Relaxed structures from a DFT study of trisilylamine adsorbed on bare anatase TiO2(101)

They can include metastable forms and reference structures, such as a clean host or a free molecule. Learned potentials proposed many of the starting structures, and made any amorphous part.

A slab (H9NO96Si3Ti48), relaxed in r2SCAN+rVV10 with the first 36 atoms held:
157
Lattice="11.3252 0 0 0 10.2475 0 0 0 34" pbc="T T F"
O 3.773 1.525 5
O 7.548 1.525 5
O 11.323 1.525 5
O 1.885 6.649 5
O 5.661 6.649 5
O 9.436 6.649 5
O 1.886 3.627 5.66
O 5.661 3.627 5.66
O 9.436 3.627 5.66
O 3.773 8.751 5.66
O 7.548 8.751 5.66
O 11.323 8.751 5.66
Ti 3.774 3.12 5.878
Ti 7.549 3.12 5.878
Ti 11.324 3.12 5.878
Ti 1.886 8.243 5.878
Ti 5.661 8.243 5.878
Ti 9.436 8.243 5.878
Ti 3.773 0.345 6.408
Ti 7.548 0.345 6.408
Ti 11.323 0.345 6.408
O 3.773 5.083 6.402
O 7.548 5.083 6.402
O 11.323 5.083 6.402
Ti 1.885 5.469 6.408
Ti 5.66 5.469 6.408
Ti 9.435 5.469 6.408
O 1.886 10.207 6.402
O 5.661 10.207 6.402
O 9.436 10.207 6.402
O 3.773 2.171 7.378
O 7.549 2.171 7.378
O 11.324 2.171 7.378
O 1.886 7.295 7.378
O 5.661 7.295 7.378
O 9.436 7.295 7.378
O 1.886 5.039 8.452
O 5.661 5.039 8.452
O 9.436 5.04 8.451
O 3.774 10.164 8.453
O 7.548 10.164 8.451
O 11.324 10.164 8.451
Ti 3.774 1.667 9.321
Ti 7.549 1.669 9.321
Ti 11.324 1.669 9.321
Ti 1.886 6.791 9.32
Ti 5.661 6.791 9.32
Ti 9.436 6.794 9.321
O 1.886 2.068 9.372
O 5.661 2.069 9.371
O 9.436 2.07 9.371
O -0.001 7.193 9.37
O 3.774 7.192 9.371
O 7.548 7.193 9.37
O -0.001 3.564 9.944
O 3.774 3.564 9.943
O 7.548 3.564 9.945
O 1.886 8.688 9.944
O 5.661 8.688 9.944
O 9.436 8.688 9.943
Ti 1.887 3.949 9.995
Ti 5.661 3.949 9.995
Ti 9.436 3.951 9.99
Ti 0 9.074 9.99
Ti 3.774 9.073 9.993
Ti 7.548 9.074 9.99
O -0.001 0.608 10.844
O 3.774 0.608 10.847
O 7.548 0.608 10.844
O 1.887 5.731 10.845
O 5.661 5.731 10.845
O 9.436 5.734 10.843
O 1.891 3.524 11.964
O 5.656 3.525 11.964
O 9.436 3.53 11.959
O 3.774 8.649 11.962
O -0.001 8.651 11.96
O 7.548 8.651 11.96
Ti 3.774 0.186 12.813
Ti 7.549 0.187 12.812
Ti 11.324 0.187 12.812
Ti 1.886 5.308 12.81
Ti 5.662 5.308 12.81
Ti 9.436 5.314 12.812
O 1.887 0.574 12.864
O 5.66 0.574 12.864
O 9.437 0.573 12.861
O 3.774 5.695 12.863
O 7.549 5.699 12.857
O 11.324 5.699 12.857
O 7.55 2.068 13.43
O 11.322 2.068 13.431
O 1.886 7.189 13.44
O 5.661 7.189 13.44
O 9.436 7.192 13.438
O 3.773 2.063 13.455
Ti 1.885 2.464 13.497
Ti 5.662 2.464 13.497
Ti 9.436 2.47 13.481
Ti 0 7.592 13.483
Ti 3.774 7.587 13.487
Ti 7.547 7.592 13.483
O 9.436 4.226 14.35
O 1.879 4.226 14.35
O 5.669 4.226 14.35
O 0 9.346 14.35
O 3.774 9.342 14.35
O 7.547 9.347 14.35
O 1.859 1.98 15.442
O 5.688 1.98 15.442
O 9.436 1.98 15.426
O 3.773 7.097 15.441
O 7.55 7.098 15.433
O 11.322 7.098 15.433
Ti 1.888 3.811 16.38
Ti 5.66 3.811 16.379
Ti 9.436 3.807 16.392
O 3.774 4.206 16.354
O 7.55 4.2 16.389
O 11.322 4.2 16.389
Ti 3.774 8.933 16.379
Ti 7.55 8.928 16.392
Ti 11.322 8.928 16.392
O 1.883 9.323 16.39
O 5.665 9.323 16.39
O 9.436 9.315 16.381
Ti 9.435 1.028 16.922
Ti 7.548 6.152 16.933
Ti 11.323 6.153 16.933
Ti 1.879 1.022 16.956
Ti 5.667 1.024 16.956
Ti 3.773 6.154 16.951
O 3.773 0.547 17.08
O 7.559 0.524 17.153
O 11.312 0.524 17.152
O 1.884 5.649 17.157
O 5.662 5.649 17.156
O 9.436 5.647 17.162
O 9.437 2.629 17.802
O 1.897 2.654 17.811
O 5.65 2.654 17.811
O 3.773 7.768 17.807
O 7.547 7.756 17.806
O 11.324 7.756 17.806
H 2.005 0.23 19.01
H 5.539 0.235 19.02
H 3.778 4.308 18.959
N 3.766 1.87 20.234
Si 2.28 0.98 20.283
Si 5.256 0.988 20.29
Si 3.761 3.616 20.272
H 1.133 1.868 20.544
H 6.398 1.883 20.553
H 2.534 4.048 20.982
H 4.966 4.053 21.015
H 2.387 10.148 21.294
H 5.152 10.159 21.304

A slab (H9NO96Si3Ti48), relaxed in r2SCAN+rVV10 with the first 36 atoms held:
157
Lattice="11.3252 0 0 0 10.2475 0 0 0 34" pbc="T T F"
O 3.773 1.525 5
O 7.548 1.525 5
O 11.323 1.525 5
O 1.885 6.649 5
O 5.661 6.649 5
O 9.436 6.649 5
O 1.886 3.627 5.66
O 5.661 3.627 5.66
O 9.436 3.627 5.66
O 3.773 8.751 5.66
O 7.548 8.751 5.66
O 11.323 8.751 5.66
Ti 3.774 3.12 5.878
Ti 7.549 3.12 5.878
Ti 11.324 3.12 5.878
Ti 1.886 8.243 5.878
Ti 5.661 8.243 5.878
Ti 9.436 8.243 5.878
Ti 3.773 0.345 6.408
Ti 7.548 0.345 6.408
Ti 11.323 0.345 6.408
O 3.773 5.083 6.402
O 7.548 5.083 6.402
O 11.323 5.083 6.402
Ti 1.885 5.469 6.408
Ti 5.66 5.469 6.408
Ti 9.435 5.469 6.408
O 1.886 10.207 6.402
O 5.661 10.207 6.402
O 9.436 10.207 6.402
O 3.773 2.171 7.378
O 7.549 2.171 7.378
O 11.324 2.171 7.378
O 1.886 7.295 7.378
O 5.661 7.295 7.378
O 9.436 7.295 7.378
O 1.885 5.04 8.451
O 5.661 5.04 8.451
O 9.436 5.04 8.453
O 3.773 10.164 8.451
O 7.548 10.163 8.452
O 11.323 10.163 8.452
Ti 3.773 1.67 9.321
Ti 7.549 1.667 9.32
Ti 11.323 1.667 9.32
Ti 1.886 6.793 9.322
Ti 5.661 6.793 9.322
Ti 9.436 6.791 9.322
O 1.885 2.069 9.37
O 5.661 2.069 9.37
O 9.436 2.069 9.371
O 3.773 7.193 9.37
O 7.549 7.192 9.371
O 11.323 7.192 9.371
O 3.773 3.565 9.942
O 7.549 3.564 9.943
O 11.323 3.564 9.943
O 1.886 8.688 9.944
O 5.661 8.688 9.945
O 9.436 8.688 9.943
Ti 9.436 3.949 9.993
Ti 1.885 3.95 9.989
Ti 5.662 3.95 9.99
Ti 3.773 9.075 9.99
Ti 7.549 9.072 9.995
Ti 11.323 9.072 9.995
O 3.773 0.61 10.843
O 7.549 0.608 10.845
O 11.323 0.608 10.845
O 1.885 5.732 10.844
O 5.662 5.732 10.844
O 9.436 5.732 10.847
O 1.885 3.527 11.959
O 5.662 3.527 11.959
O 9.436 3.525 11.962
O 7.553 8.648 11.964
O 11.319 8.648 11.964
O 3.773 8.654 11.958
Ti -0.001 0.184 12.809
Ti 3.773 0.19 12.812
Ti 7.548 0.184 12.81
Ti 1.886 5.311 12.812
Ti 5.661 5.311 12.812
Ti 9.436 5.31 12.813
O 1.886 0.575 12.857
O 5.661 0.575 12.857
O 9.436 0.571 12.863
O 3.773 5.696 12.861
O 7.549 5.697 12.864
O 11.323 5.697 12.863
O 3.773 2.068 13.437
O 7.549 2.066 13.439
O 11.323 2.066 13.439
O 1.887 7.191 13.43
O 5.66 7.191 13.43
Ti 1.885 2.468 13.483
Ti 5.662 2.468 13.483
Ti 9.436 2.463 13.487
O 9.436 7.187 13.455
Ti -0.001 7.587 13.496
Ti 3.773 7.594 13.48
Ti 7.548 7.588 13.497
O 5.662 4.222 14.35
O 9.436 4.218 14.35
O 0.006 9.349 14.35
O 3.774 9.35 14.35
O 1.884 4.223 14.35
O 7.54 9.35 14.35
O 1.888 1.974 15.432
O 5.66 1.974 15.432
O 9.436 1.973 15.44
O 0.026 7.103 15.441
O 3.773 7.103 15.425
O 7.522 7.104 15.442
Ti 1.887 3.804 16.391
Ti 5.659 3.804 16.391
Ti 9.436 3.809 16.379
O 0.002 4.199 16.39
O 3.773 4.191 16.381
O 7.545 4.2 16.389
Ti 3.774 8.931 16.392
Ti 7.55 8.934 16.38
Ti 11.322 8.935 16.378
O 1.887 9.323 16.389
O 5.66 9.323 16.389
O 9.436 9.329 16.353
Ti 1.886 1.029 16.933
Ti 5.661 1.029 16.933
Ti 3.773 6.152 16.922
Ti 9.436 1.03 16.951
Ti 0.005 6.147 16.956
Ti 7.542 6.146 16.956
O 9.436 5.67 17.08
O 0 0.525 17.156
O 3.774 0.523 17.162
O 7.547 0.525 17.157
O 1.897 5.647 17.152
O 5.65 5.648 17.151
O 1.885 2.632 17.806
O 5.662 2.632 17.806
O 9.436 2.644 17.807
O 3.774 7.752 17.802
O 7.559 7.777 17.812
O 11.312 7.778 17.809
H 7.666 5.348 19.004
H 11.205 5.367 19.025
H 9.447 9.431 18.959
N 9.421 6.993 20.233
Si 7.944 6.091 20.282
Si 10.92 6.125 20.292
Si 9.402 8.74 20.27
H 0.729 7.033 20.546
H 6.789 6.967 20.556
H 8.156 9.162 20.951
H 10.587 9.186 21.04
H 8.066 5.005 21.283
H 10.83 5.056 21.314

A slab (H9NO96Si3Ti48), relaxed in r2SCAN+rVV10 with the first 36 atoms held:
157
Lattice="11.3252 0 0 0 10.2475 0 0 0 34" pbc="T T F"
O 3.773 1.525 5
O 7.548 1.525 5
O 11.323 1.525 5
O 1.885 6.649 5
O 5.661 6.649 5
O 9.436 6.649 5
O 1.886 3.627 5.66
O 5.661 3.627 5.66
O 9.436 3.627 5.66
O 3.773 8.751 5.66
O 7.548 8.751 5.66
O 11.323 8.751 5.66
Ti 3.774 3.12 5.878
Ti 7.549 3.12 5.878
Ti 11.324 3.12 5.878
Ti 1.886 8.243 5.878
Ti 5.661 8.243 5.878
Ti 9.436 8.243 5.878
Ti 3.773 0.345 6.408
Ti 7.548 0.345 6.408
Ti 11.323 0.345 6.408
O 3.773 5.083 6.402
O 7.548 5.083 6.402
O 11.323 5.083 6.402
Ti 1.885 5.469 6.408
Ti 5.66 5.469 6.408
Ti 9.435 5.469 6.408
O 1.886 10.207 6.402
O 5.661 10.207 6.402
O 9.436 10.207 6.402
O 3.773 2.171 7.378
O 7.549 2.171 7.378
O 11.324 2.171 7.378
O 1.886 7.295 7.378
O 5.661 7.295 7.378
O 9.436 7.295 7.378
O 3.774 10.165 8.45
O 7.548 10.165 8.45
O 1.885 5.038 8.454
O 5.661 5.039 8.451
O 9.436 5.038 8.454
O 11.324 10.165 8.45
Ti 3.773 1.671 9.32
Ti 7.549 1.671 9.32
Ti 11.323 1.671 9.32
Ti 1.886 6.788 9.321
Ti 5.661 6.793 9.322
Ti 9.436 6.788 9.322
O 1.886 2.07 9.371
O 5.661 2.071 9.37
O 9.436 2.07 9.371
O 3.773 7.191 9.37
O 7.549 7.191 9.37
O 11.324 7.191 9.371
O 3.773 3.564 9.947
O 7.549 3.564 9.948
O 11.324 3.564 9.949
O 1.886 8.688 9.939
O 5.661 8.688 9.939
O 9.436 8.688 9.938
Ti 1.886 3.949 9.999
Ti 9.436 3.95 9.999
Ti 5.661 3.951 9.992
Ti 3.772 9.073 9.987
Ti 7.55 9.073 9.986
Ti 11.324 9.072 9.987
O 3.772 0.609 10.843
O 7.551 0.609 10.843
O 11.323 0.61 10.844
O 1.887 5.73 10.846
O 5.661 5.732 10.844
O 9.436 5.73 10.847
O 1.884 3.522 11.971
O 5.661 3.528 11.962
O 9.438 3.522 11.972
O 3.774 8.652 11.954
O 7.55 8.651 11.953
O 11.323 8.652 11.952
Ti 3.773 0.19 12.808
Ti 7.55 0.19 12.806
Ti 11.324 0.192 12.805
Ti 1.887 5.302 12.816
Ti 5.661 5.31 12.815
Ti 9.436 5.302 12.818
O 1.886 0.577 12.863
O 5.661 0.578 12.856
O 9.437 0.574 12.866
O 3.773 5.693 12.861
O 7.549 5.693 12.86
O 11.324 5.692 12.859
O 3.774 2.066 13.444
O 7.549 2.066 13.441
O 1.887 7.191 13.426
O 5.661 7.191 13.43
O 9.436 7.19 13.43
O 11.323 2.063 13.456
Ti 1.886 2.465 13.509
Ti 5.661 2.468 13.485
Ti 9.436 2.466 13.51
Ti -0.001 7.586 13.469
Ti 3.772 7.591 13.475
Ti 7.55 7.59 13.474
O 0.003 9.341 14.34
O 3.775 9.344 14.343
O 7.543 9.343 14.341
O 1.885 4.226 14.36
O 5.663 4.226 14.354
O 9.437 4.225 14.362
O 5.665 1.981 15.428
O 0.002 7.092 15.417
O 3.77 7.096 15.425
O 7.55 7.094 15.423
O 1.893 1.977 15.455
O 9.426 1.976 15.458
Ti 1.887 3.801 16.403
Ti 5.662 3.807 16.397
Ti 9.438 3.795 16.41
O 3.774 4.199 16.397
O 7.55 4.194 16.403
O 11.324 4.196 16.401
Ti 3.775 8.93 16.378
Ti 7.549 8.93 16.373
Ti 11.323 8.943 16.357
O 1.888 9.326 16.374
O 5.662 9.315 16.372
O 9.434 9.326 16.354
Ti 5.663 1.026 16.921
Ti 3.772 6.156 16.928
Ti 7.552 6.155 16.927
Ti 11.322 6.156 16.921
Ti 1.894 1.02 16.974
Ti 9.43 1.018 16.974
O 3.786 0.523 17.14
O 7.538 0.519 17.146
O 11.322 0.525 17.135
O 1.884 5.655 17.162
O 5.662 5.652 17.155
O 9.438 5.652 17.159
O 1.893 2.645 17.822
O 5.659 2.625 17.803
O 9.441 2.634 17.829
O 3.775 7.761 17.797
O 7.559 7.761 17.795
O 11.31 7.771 17.784
H 1.971 0.136 19.001
H 9.387 10.201 18.964
H 1.99 7.596 20.013
H 0.375 1.632 20.069
Si 1.147 0.384 20.231
H 11.069 6.685 20.347
Si 9.688 9.596 20.299
H 8.957 8.318 20.404
N 0.055 9.319 20.479
Si 0.714 7.726 20.756
H 9.185 0.335 21.284
H 2.144 0.487 21.323
H 0.997 7.548 22.204

A slab (H9NO96Si3Ti48), relaxed in r2SCAN+rVV10 with the first 36 atoms held:
157
Lattice="11.3252 0 0 0 10.2475 0 0 0 34" pbc="T T F"
O 3.773 1.525 5
O 7.548 1.525 5
O 11.323 1.525 5
O 1.885 6.649 5
O 5.661 6.649 5
O 9.436 6.649 5
O 1.886 3.627 5.66
O 5.661 3.627 5.66
O 9.436 3.627 5.66
O 3.773 8.751 5.66
O 7.548 8.751 5.66
O 11.323 8.751 5.66
Ti 3.774 3.12 5.878
Ti 7.549 3.12 5.878
Ti 11.324 3.12 5.878
Ti 1.886 8.243 5.878
Ti 5.661 8.243 5.878
Ti 9.436 8.243 5.878
Ti 3.773 0.345 6.408
Ti 7.548 0.345 6.408
Ti 11.323 0.345 6.408
O 3.773 5.083 6.402
O 7.548 5.083 6.402
O 11.323 5.083 6.402
Ti 1.885 5.469 6.408
Ti 5.66 5.469 6.408
Ti 9.435 5.469 6.408
O 1.886 10.207 6.402
O 5.661 10.207 6.402
O 9.436 10.207 6.402
O 3.773 2.171 7.378
O 7.549 2.171 7.378
O 11.324 2.171 7.378
O 1.886 7.295 7.378
O 5.661 7.295 7.378
O 9.436 7.295 7.378
O 3.774 10.165 8.45
O 7.548 10.165 8.45
O 1.885 5.038 8.454
O 5.661 5.039 8.451
O 9.436 5.038 8.454
O 11.324 10.165 8.45
Ti 3.773 1.671 9.32
Ti 7.549 1.671 9.32
Ti 11.323 1.671 9.32
Ti 1.886 6.788 9.321
Ti 5.661 6.792 9.322
Ti 9.436 6.788 9.322
O 1.886 2.07 9.371
O 5.661 2.07 9.37
O 9.436 2.07 9.371
O 3.773 7.191 9.37
O 7.549 7.191 9.37
O 11.324 7.191 9.371
O 3.773 3.564 9.947
O 7.549 3.564 9.948
O 11.324 3.564 9.949
O 1.886 8.688 9.939
O 5.661 8.688 9.939
O 9.436 8.688 9.938
Ti 1.886 3.949 9.999
Ti 9.436 3.95 9.999
Ti 5.661 3.951 9.992
Ti 3.772 9.073 9.987
Ti 7.55 9.073 9.986
Ti 11.324 9.072 9.987
O 3.772 0.609 10.843
O 7.551 0.609 10.843
O 11.323 0.61 10.844
O 1.887 5.73 10.846
O 5.661 5.732 10.844
O 9.436 5.73 10.847
O 1.884 3.522 11.971
O 5.661 3.527 11.962
O 9.438 3.522 11.972
O 3.773 8.652 11.954
O 7.55 8.651 11.953
O 11.323 8.652 11.952
Ti 3.773 0.19 12.808
Ti 7.55 0.19 12.806
Ti 11.324 0.192 12.805
Ti 1.887 5.302 12.816
Ti 5.661 5.31 12.815
Ti 9.436 5.302 12.818
O 1.886 0.576 12.863
O 5.661 0.577 12.856
O 9.437 0.574 12.866
O 3.773 5.693 12.861
O 7.549 5.693 12.86
O 11.324 5.692 12.859
O 3.773 2.066 13.444
O 7.549 2.066 13.441
O 1.887 7.19 13.427
O 5.661 7.191 13.43
O 9.436 7.19 13.43
O 11.323 2.063 13.455
Ti 1.886 2.465 13.509
Ti 5.661 2.468 13.485
Ti 9.436 2.466 13.51
Ti -0.001 7.586 13.469
Ti 3.772 7.59 13.475
Ti 7.55 7.59 13.474
O 0.003 9.341 14.34
O 3.775 9.344 14.343
O 7.543 9.343 14.341
O 1.885 4.226 14.36
O 5.663 4.226 14.354
O 9.437 4.225 14.362
O 5.664 1.981 15.428
O 0.002 7.092 15.417
O 3.771 7.095 15.425
O 7.549 7.093 15.424
O 1.893 1.977 15.455
O 9.426 1.976 15.458
Ti 1.887 3.801 16.403
Ti 5.662 3.807 16.397
Ti 9.438 3.795 16.41
O 3.774 4.199 16.397
O 7.55 4.194 16.403
O 11.324 4.195 16.402
Ti 3.775 8.93 16.378
Ti 7.549 8.929 16.374
Ti 11.323 8.942 16.358
O 1.888 9.325 16.372
O 5.662 9.313 16.372
O 9.434 9.326 16.353
Ti 5.662 1.026 16.921
Ti 3.772 6.155 16.928
Ti 7.552 6.154 16.927
Ti 11.322 6.155 16.921
Ti 1.894 1.02 16.973
Ti 9.43 1.017 16.973
O 3.786 0.522 17.14
O 7.538 0.518 17.145
O 11.322 0.524 17.136
O 1.884 5.654 17.162
O 5.662 5.651 17.156
O 9.438 5.651 17.159
O 1.894 2.644 17.822
O 5.659 2.624 17.803
O 9.441 2.633 17.829
O 3.773 7.76 17.797
O 7.56 7.761 17.796
O 11.312 7.77 17.785
H 1.973 0.123 18.998
H 9.383 10.183 18.955
H 1.98 7.577 20.031
H 0.39 1.626 20.078
Si 1.153 0.371 20.232
H 11.052 6.68 20.348
Si 9.686 9.602 20.299
H 8.944 8.333 20.431
N 0.052 9.313 20.476
Si 0.699 7.717 20.763
H 9.198 0.364 21.268
H 2.153 0.46 21.323
H 0.968 7.542 22.214

A slab (H9NO96Si3Ti48), relaxed in r2SCAN+rVV10 with the first 36 atoms held:
157
Lattice="11.3252 0 0 0 10.2475 0 0 0 34" pbc="T T F"
O 3.773 1.525 5
O 7.548 1.525 5
O 11.323 1.525 5
O 1.885 6.649 5
O 5.661 6.649 5
O 9.436 6.649 5
O 1.886 3.627 5.66
O 5.661 3.627 5.66
O 9.436 3.627 5.66
O 3.773 8.751 5.66
O 7.548 8.751 5.66
O 11.323 8.751 5.66
Ti 3.774 3.12 5.878
Ti 7.549 3.12 5.878
Ti 11.324 3.12 5.878
Ti 1.886 8.243 5.878
Ti 5.661 8.243 5.878
Ti 9.436 8.243 5.878
Ti 3.773 0.345 6.408
Ti 7.548 0.345 6.408
Ti 11.323 0.345 6.408
O 3.773 5.083 6.402
O 7.548 5.083 6.402
O 11.323 5.083 6.402
Ti 1.885 5.469 6.408
Ti 5.66 5.469 6.408
Ti 9.435 5.469 6.408
O 1.886 10.207 6.402
O 5.661 10.207 6.402
O 9.436 10.207 6.402
O 3.773 2.171 7.378
O 7.549 2.171 7.378
O 11.324 2.171 7.378
O 1.886 7.295 7.378
O 5.661 7.295 7.378
O 9.436 7.295 7.378
O 1.885 5.035 8.454
O 5.66 5.037 8.456
O 9.435 5.036 8.454
O 3.774 10.163 8.454
O 7.548 10.163 8.451
O 11.324 10.164 8.451
Ti 3.776 1.66 9.316
Ti 7.544 1.661 9.316
Ti 11.322 1.663 9.315
Ti 1.888 6.792 9.303
Ti 5.662 6.783 9.315
Ti 9.435 6.793 9.305
O 1.885 2.059 9.385
O 5.66 2.058 9.388
O 9.435 2.06 9.385
O 0 7.178 9.387
O 3.774 7.179 9.388
O 7.549 7.18 9.386
O 3.772 3.563 9.938
O 7.547 3.562 9.942
O 11.323 3.563 9.94
O 1.886 8.687 9.929
O 5.661 8.688 9.933
O 9.437 8.688 9.928
Ti 1.887 3.93 9.987
Ti 5.66 3.941 10.001
Ti 9.433 3.934 9.986
Ti -0.001 9.063 9.987
Ti 3.776 9.063 9.993
Ti 7.547 9.064 9.99
O 3.769 0.604 10.857
O 7.548 0.601 10.852
O 11.324 0.604 10.854
O 1.89 5.723 10.852
O 5.664 5.724 10.858
O 9.434 5.728 10.852
O 1.886 3.507 11.982
O 5.649 3.511 11.974
O 9.44 3.516 11.974
O 0 8.64 11.954
O 3.772 8.641 11.96
O 7.552 8.639 11.96
Ti 1.891 5.327 12.745
Ti 3.786 0.171 12.794
Ti 7.533 0.167 12.792
Ti 11.319 0.17 12.787
Ti 5.665 5.297 12.792
Ti 9.437 5.328 12.752
O 5.658 0.549 12.887
O 1.884 0.556 12.899
O 9.433 0.555 12.889
O 0.002 5.67 12.881
O 3.775 5.659 12.901
O 7.553 5.662 12.9
O 7.546 2.061 13.418
O 1.89 7.184 13.416
O 5.664 7.181 13.417
O 9.438 7.183 13.426
O 3.769 2.053 13.463
O 11.318 2.051 13.456
Ti 1.883 2.419 13.48
Ti 9.426 2.425 13.466
Ti 5.66 2.453 13.505
Ti 0.002 7.568 13.47
Ti 3.782 7.568 13.48
Ti 7.546 7.572 13.482
O 1.867 4.227 14.393
O 5.675 4.199 14.388
O 9.46 4.221 14.392
O 3.789 9.316 14.364
O 7.54 9.319 14.366
O 11.316 9.317 14.357
O 0.018 7.061 15.428
O 3.787 7.061 15.434
O 7.536 7.062 15.438
O 5.693 1.936 15.451
O 1.865 1.975 15.493
O 9.381 1.966 15.454
Ti 1.903 3.868 16.221
Ti 9.445 3.87 16.238
Ti 3.814 8.888 16.341
Ti 11.322 8.882 16.33
Ti 5.666 3.787 16.352
Ti 7.52 8.869 16.357
O 1.884 9.309 16.372
O 5.672 9.269 16.444
O 9.437 9.293 16.39
O 0.011 4.107 16.534
O 3.768 4.134 16.452
O 7.572 4.105 16.514
Ti 1.885 0.9 16.91
Ti 9.404 0.914 16.87
Ti 0.012 6.134 16.944
Ti 7.545 6.119 16.948
Ti 5.663 1.018 16.976
Ti 3.791 6.134 16.95
O 3.769 0.495 17.103
O 11.313 0.511 17.118
O 1.896 5.616 17.14
O 5.665 5.619 17.133
O 9.45 5.633 17.1
O 7.568 0.51 17.151
O 5.599 2.604 17.826
O 0.011 7.735 17.795
O 3.763 7.736 17.803
O 7.562 7.712 17.809
O 9.543 2.554 17.935
O 1.984 2.567 17.97
H 10.38 2.704 18.391
H 1.705 10.073 18.907
H 5.678 0.392 19.284
H 3.655 4.006 19.338
Si 2.657 2.919 19.436
N 3.374 1.494 20.101
Si 2.351 0.097 20.229
H 1.524 3.332 20.305
Si 5.071 1.233 20.37
H 5.794 2.509 20.509
H 3.158 9.163 20.594
H 1.237 0.325 21.179
H 5.218 0.419 21.602
